Relaxed surfaces of PdNi2Pt6 (P-31m)

Miller indices refer to the conventional cell with roughly a = 4.8 Å, c = 6.6 Å. A slab's termination, or an adsorbate's site, needn't be the most stable one. Unless it was free, the lattice is the bulk crystal's, which may come from another functional.

A (0001) slab (4 Ni, 2 Pd and 12 Pt atoms), relaxed in RPBE:
18
Lattice="4.8084 0 0 -2.4042 4.1642 0 0 0 25.4041" pbc="T T F"
Pt 1.638 0 7.156
Pt -0.819 1.418 7.156
Pt 1.585 2.746 7.156
Pd 0 0 9.338
Ni 2.404 1.388 9.329
Ni 0 2.776 9.329
Pt 3.179 0 11.503
Pt 0.815 1.411 11.503
Pt -1.59 2.753 11.503
Pt 1.629 0 13.901
Pt -0.815 1.411 13.901
Pt 1.59 2.753 13.901
Pd 0 0 16.066
Ni 2.404 1.388 16.075
Ni 0 2.776 16.075
Pt 3.171 0 18.248
Pt 0.819 1.418 18.248
Pt -1.585 2.746 18.248

A (0001) slab with H added as an adsorbate (1 H, 12 Ni, 6 Pd and 36 Pt atoms, net moment 0.7 μB), relaxed in RPBE with the first 27 atoms held:
55
Lattice="0 8.3284 0 -7.2126 4.1642 0 0 0 25.4041" pbc="T T F"
Pt -0.819 1.418 5.906
Pt -3.223 2.746 5.906
Pt -5.575 4.164 5.906
Pt -0.767 4.164 5.906
Pt -3.223 5.582 5.906
Pt -5.627 6.91 5.906
Pt -0.819 6.91 5.906
Pt -3.171 8.328 5.906
Pt -5.627 9.747 5.906
Pd 0 0 8.088
Ni -2.404 1.388 8.079
Ni -4.808 2.776 8.079
Ni 0 2.776 8.079
Pd -2.404 4.164 8.088
Ni -4.808 5.552 8.079
Ni 0 5.552 8.079
Ni -2.404 6.94 8.079
Pd -4.808 8.328 8.088
Pt -1.59 2.753 10.253
Pt -4.033 4.164 10.253
Pt -6.398 5.575 10.253
Pt -1.59 5.575 10.253
Pt -3.994 6.918 10.253
Pt -6.438 8.328 10.253
Pt -1.629 8.328 10.253
Pt -3.994 9.739 10.253
Pt -6.398 11.082 10.253
Pt -5.623 6.918 12.643
Pt -0.815 6.916 12.649
Pt -0.815 1.412 12.651
Pt -3.22 2.75 12.662
Pt -5.582 4.164 12.651
Pt -0.779 4.163 12.658
Pt -3.218 5.571 12.658
Pt -3.179 8.326 12.653
Pt -5.625 9.738 12.653
Ni -2.403 1.389 14.839
Ni -4.808 2.777 14.839
Ni -0.001 2.778 14.822
Pd -2.412 4.15 14.836
Ni -4.807 5.552 14.822
Ni -0.004 5.553 14.825
Ni -2.401 6.937 14.825
Pd -4.805 8.335 14.816
Pd -0.001 8.327 14.809
Pt -6.396 5.578 16.998
Pt -1.583 5.587 17.006
Pt -3.988 6.914 16.998
Pt -6.443 8.332 16.998
Pt -1.625 8.319 17.003
Pt -4.015 9.703 17.047
Pt -6.409 11.081 17.003
Pt -1.552 2.752 17.058
Pt -4.054 4.196 17.058
H -3.211 2.766 17.927

A (0001) slab with H added as an adsorbate (1 H, 12 Ni, 6 Pd and 36 Pt atoms, net moment 0.6 μB), relaxed in RPBE with the first 27 atoms held:
55
Lattice="0 8.3284 0 -7.2126 4.1642 0 0 0 25.4041" pbc="T T F"
Pt -0.819 1.418 5.906
Pt -3.223 2.746 5.906
Pt -5.575 4.164 5.906
Pt -0.767 4.164 5.906
Pt -3.223 5.582 5.906
Pt -5.627 6.91 5.906
Pt -0.819 6.91 5.906
Pt -3.171 8.328 5.906
Pt -5.627 9.747 5.906
Pd 0 0 8.088
Ni -2.404 1.388 8.079
Ni -4.808 2.776 8.079
Ni 0 2.776 8.079
Pd -2.404 4.164 8.088
Ni -4.808 5.552 8.079
Ni 0 5.552 8.079
Ni -2.404 6.94 8.079
Pd -4.808 8.328 8.088
Pt -1.59 2.753 10.253
Pt -4.033 4.164 10.253
Pt -6.398 5.575 10.253
Pt -1.59 5.575 10.253
Pt -3.994 6.918 10.253
Pt -6.438 8.328 10.253
Pt -1.629 8.328 10.253
Pt -3.994 9.739 10.253
Pt -6.398 11.082 10.253
Pt -0.815 1.413 12.654
Pt -3.22 2.752 12.654
Pt -5.586 4.166 12.651
Pt -0.775 4.164 12.653
Pt -3.219 5.573 12.651
Pt -5.621 6.919 12.651
Pt -0.815 6.917 12.653
Pt -3.178 8.328 12.654
Pt -5.623 9.74 12.653
Ni -2.404 1.388 14.839
Ni -4.809 2.776 14.826
Ni 0.001 2.777 14.826
Pd -2.399 4.153 14.819
Ni -4.808 5.552 14.826
Ni 0 5.552 14.825
Ni -2.404 6.94 14.826
Pd -4.802 8.339 14.819
Pd -0.012 8.329 14.819
Pt -4.044 4.17 17
Pt -6.387 5.582 17
Pt -1.591 5.577 17.002
Pt -3.994 6.905 17
Pt -6.439 8.327 17.002
Pt -6.396 11.081 17.002
Pt -1.574 2.786 17.058
Pt -1.608 8.298 17.058
Pt -4.03 9.736 17.058
H -2.404 1.388 17.955

A (0001) slab with H added as an adsorbate (1 H, 12 Ni, 6 Pd and 36 Pt atoms, net moment 0.6 μB), relaxed in RPBE with the first 27 atoms held:
55
Lattice="0 8.3284 0 -7.2126 4.1642 0 0 0 25.4041" pbc="T T F"
Pt -0.819 1.418 5.906
Pt -3.223 2.746 5.906
Pt -5.575 4.164 5.906
Pt -0.767 4.164 5.906
Pt -3.223 5.582 5.906
Pt -5.627 6.91 5.906
Pt -0.819 6.91 5.906
Pt -3.171 8.328 5.906
Pt -5.627 9.747 5.906
Pd 0 0 8.088
Ni -2.404 1.388 8.079
Ni -4.808 2.776 8.079
Ni 0 2.776 8.079
Pd -2.404 4.164 8.088
Ni -4.808 5.552 8.079
Ni 0 5.552 8.079
Ni -2.404 6.94 8.079
Pd -4.808 8.328 8.088
Pt -1.59 2.753 10.253
Pt -4.033 4.164 10.253
Pt -6.398 5.575 10.253
Pt -1.59 5.575 10.253
Pt -3.994 6.918 10.253
Pt -6.438 8.328 10.253
Pt -1.629 8.328 10.253
Pt -3.994 9.739 10.253
Pt -6.398 11.082 10.253
Pt -5.613 6.912 12.646
Pt -3.179 8.316 12.646
Pt -0.813 1.408 12.658
Pt -3.217 2.748 12.666
Pt -5.581 4.161 12.656
Pt -0.772 4.16 12.666
Pt -3.213 5.564 12.661
Pt -0.814 6.914 12.656
Pt -5.621 9.736 12.652
Pd -0.002 0.003 14.816
Ni -2.395 1.4 14.832
Ni -4.809 2.778 14.831
Ni -0.015 2.774 14.832
Pd -2.376 4.115 14.848
Ni -4.806 5.547 14.836
Ni -0.002 5.554 14.831
Ni -2.401 6.936 14.836
Pd -4.809 8.33 14.814
Pt -4.051 4.179 17.004
Pt -6.402 5.592 17
Pt -1.594 5.597 17.004
Pt -3.998 6.925 17.002
Pt -6.446 8.34 16.998
Pt -1.642 8.341 17
Pt -3.999 9.752 16.998
Pt -6.402 11.088 17.001
Pt -1.605 2.781 17.152
H -1.503 2.603 18.702

A (0001) slab with S added as an adsorbate (12 Ni, 6 Pd, 36 Pt and 1 S atoms, net moment 1.8 μB), relaxed in RPBE with the first 27 atoms held:
55
Lattice="0 8.3284 0 -7.2126 4.1642 0 0 0 25.4041" pbc="T T F"
Pt -0.819 1.418 5.906
Pt -3.223 2.746 5.906
Pt -5.575 4.164 5.906
Pt -0.767 4.164 5.906
Pt -3.223 5.582 5.906
Pt -5.627 6.91 5.906
Pt -0.819 6.91 5.906
Pt -3.171 8.328 5.906
Pt -5.627 9.747 5.906
Pd 0 0 8.088
Ni -2.404 1.388 8.079
Ni -4.808 2.776 8.079
Ni 0 2.776 8.079
Pd -2.404 4.164 8.088
Ni -4.808 5.552 8.079
Ni 0 5.552 8.079
Ni -2.404 6.94 8.079
Pd -4.808 8.328 8.088
Pt -1.59 2.753 10.253
Pt -4.033 4.164 10.253
Pt -6.398 5.575 10.253
Pt -1.59 5.575 10.253
Pt -3.994 6.918 10.253
Pt -6.438 8.328 10.253
Pt -1.629 8.328 10.253
Pt -3.994 9.739 10.253
Pt -6.398 11.082 10.253
Pt -3.214 5.566 12.647
Pt -5.618 6.914 12.647
Pt -3.178 8.322 12.647
Pt -5.623 9.74 12.645
Pt -0.815 1.412 12.667
Pt -3.221 2.756 12.651
Pt -5.589 4.165 12.671
Pt -0.777 4.168 12.651
Pt -0.813 6.923 12.671
Pd -2.381 4.124 14.834
Ni -4.837 5.552 14.841
Ni -7.203 6.93 14.832
Ni -2.39 6.965 14.841
Pd -4.806 8.324 14.802
Ni -7.208 9.717 14.819
Ni -2.4 9.703 14.832
Ni -4.811 11.101 14.819
Pd -0.019 0.033 14.866
Pt -4.04 4.162 16.984
Pt -1.585 5.58 16.984
Pt -3.989 6.909 16.982
Pt -6.422 8.348 16.997
Pt -4.018 9.735 16.997
Pt -6.378 11.047 17.004
Pt -1.637 2.835 17.105
Pt -6.324 5.567 17.139
Pt -1.66 8.261 17.139
S -0.807 1.398 18.684

A (0001) slab with S added as an adsorbate (12 Ni, 6 Pd, 36 Pt and 1 S atoms, net moment 1.8 μB), relaxed in RPBE with the first 27 atoms held:
55
Lattice="0 8.3284 0 -7.2126 4.1642 0 0 0 25.4041" pbc="T T F"
Pt -0.819 1.418 5.906
Pt -3.223 2.746 5.906
Pt -5.575 4.164 5.906
Pt -0.767 4.164 5.906
Pt -3.223 5.582 5.906
Pt -5.627 6.91 5.906
Pt -0.819 6.91 5.906
Pt -3.171 8.328 5.906
Pt -5.627 9.747 5.906
Pd 0 0 8.088
Ni -2.404 1.388 8.079
Ni -4.808 2.776 8.079
Ni 0 2.776 8.079
Pd -2.404 4.164 8.088
Ni -4.808 5.552 8.079
Ni 0 5.552 8.079
Ni -2.404 6.94 8.079
Pd -4.808 8.328 8.088
Pt -1.59 2.753 10.253
Pt -4.033 4.164 10.253
Pt -6.398 5.575 10.253
Pt -1.59 5.575 10.253
Pt -3.994 6.918 10.253
Pt -6.438 8.328 10.253
Pt -1.629 8.328 10.253
Pt -3.994 9.739 10.253
Pt -6.398 11.082 10.253
Pt -0.81 1.412 12.657
Pt -3.222 2.757 12.657
Pt -5.594 4.17 12.659
Pt -0.773 4.162 12.653
Pt -3.219 5.563 12.659
Pt -5.613 6.924 12.659
Pt -0.817 6.917 12.653
Pt -3.181 8.324 12.657
Pt -5.622 9.742 12.653
Ni -2.404 1.388 14.818
Ni -0.014 2.778 14.833
Pd -2.368 4.126 14.839
Ni -4.808 5.552 14.813
Ni 0 5.552 14.808
Ni -2.396 6.952 14.833
Pd -0.051 8.316 14.839
Pd -4.794 8.379 14.839
Ni -4.803 11.092 14.833
Pt -4.059 4.18 16.986
Pt -6.371 5.589 16.986
Pt -1.587 5.584 16.996
Pt -3.995 6.887 16.986
Pt -6.446 8.326 16.996
Pt -6.392 11.075 16.996
Pt -1.575 2.828 17.133
Pt -1.572 8.278 17.133
Pt -4.066 9.715 17.133
S -2.404 1.388 18.71
